Relaxed structures: Cmc21 HfGeTe4(010) on Fm-3m MgSe(100)

1 cell of HfGeTe4(010) on 3 of MgSe(100), with [100] along [011]; the film is strained by +4.8% and −3.2% in the plane and −0.3% along its normal. The learned potential PET-MAD placed the film on the substrate, for up to three pairs of terminations. DFT then relaxed up to 6 Å on each side of the interface, with the rest of the substrate held and the rest of the film rigid, and the same atoms of each slab alone.

The interface (6 Ge, 6 Hf, 21 Mg, 21 Se and 24 Te atoms), relaxed in r2SCAN+rVV10:
78
Lattice="3.8544 0 0 0 11.5633 0 0 0 56" pbc="T T F"
Se 1.933 1.92 6.697
Se 1.933 5.774 6.697
Se 1.933 9.629 6.697
Mg 0.005 3.851 6.911
Mg 0.005 7.705 6.911
Mg 0.005 11.559 6.911
Mg 1.928 1.928 9.434
Mg 1.928 5.783 9.434
Mg 1.928 9.637 9.434
Se 3.853 3.852 9.541
Se 3.853 7.706 9.541
Se 3.853 11.561 9.541
Mg 0 0 12.229
Se 1.927 1.927 12.229
Mg 0 3.854 12.229
Se 1.927 5.782 12.229
Mg 0 7.709 12.229
Se 1.927 9.636 12.229
Se 0 0 14.954
Mg 1.927 1.927 14.954
Se 0 3.854 14.954
Mg 1.927 5.782 14.954
Se 0 7.709 14.954
Mg 1.927 9.636 14.954
Mg 0 0 17.68
Se 1.927 1.927 17.68
Mg 0 3.854 17.68
Se 1.927 5.782 17.68
Mg 0 7.709 17.68
Se 1.927 9.636 17.68
Se 0.002 3.861 20.382
Se 0.002 7.718 20.384
Se 0.002 11.556 20.38
Mg 1.93 1.921 20.456
Mg 1.929 5.792 20.459
Mg 1.929 9.641 20.475
Mg 0.002 3.84 22.986
Mg 0.002 7.731 23.004
Mg 0.002 11.556 23.003
Se 1.93 1.903 23.189
Se 1.93 5.814 23.212
Se 1.929 9.642 23.258
Te 0.015 3.958 25.991
Te 0.015 1.477 27.139
Te 1.942 6.648 27.453
Hf 1.942 3.537 28.112
Te 1.942 10.238 29.088
Ge 0.014 7.107 29.235
Ge 1.945 1.294 29.924
Te 0.015 4.483 30.103
Hf 0.014 9.323 31.105
Te 0.018 0.849 31.701
Te 1.938 7.23 31.986
Te 1.943 9.64 33.298
Te 1.939 3.86 33.929
Te 1.942 1.446 35.241
Te 0.014 6.639 35.531
Hf 0.013 3.557 36.117
Te 0.014 10.241 37.178
Ge 1.94 7.079 37.313
Ge 0.017 1.294 37.992
Te 1.942 4.464 38.125
Hf 1.943 9.335 39.186
Te 1.945 0.849 39.776
Te 0.011 7.23 40.062
Te 0.016 9.64 41.374
Te 0.011 3.86 42.004
Te 0.015 1.446 43.316
Te 1.941 6.639 43.606
Hf 1.94 3.557 44.192
Te 1.945 10.26 45.19
Ge 0.013 7.085 45.381
Ge 1.944 1.315 46.041
Te 0.015 4.473 46.206
Hf 0.019 9.329 47.198
Te 0.016 0.864 47.82
Te 1.945 7.261 48.141
Te 1.949 9.728 49.35

The strained slab of Cmc21 HfGeTe4(010) alone (6 Ge, 6 Hf and 24 Te atoms), relaxed in r2SCAN+rVV10:
36
Lattice="3.8544 0 0 0 11.5633 0 0 0 38.4" pbc="T T F"
Te 0.018 3.937 7.474
Te 0.018 1.483 8.684
Te 1.943 6.615 9.014
Hf 1.945 3.54 9.633
Te 1.943 10.232 10.644
Ge 0.015 7.085 10.79
Ge 1.945 1.296 11.47
Te 0.017 4.463 11.641
Hf 0.015 9.317 12.655
Te 0.018 0.843 13.247
Te 1.938 7.224 13.533
Te 1.944 9.634 14.845
Te 1.939 3.854 15.475
Te 1.942 1.44 16.787
Te 0.014 6.633 17.078
Hf 0.013 3.551 17.663
Te 0.014 10.235 18.725
Ge 1.94 7.073 18.86
Ge 0.017 1.288 19.539
Te 1.942 4.459 19.672
Hf 1.943 9.329 20.733
Te 1.945 0.843 21.323
Te 0.011 7.224 21.608
Te 0.016 9.634 22.92
Te 0.012 3.854 23.551
Te 0.015 1.44 24.863
Te 1.941 6.633 25.153
Hf 1.941 3.551 25.739
Te 1.945 10.254 26.736
Ge 0.013 7.079 26.928
Ge 1.944 1.309 27.587
Te 0.015 4.467 27.752
Hf 0.019 9.323 28.744
Te 0.017 0.859 29.366
Te 1.945 7.256 29.688
Te 1.949 9.722 30.897
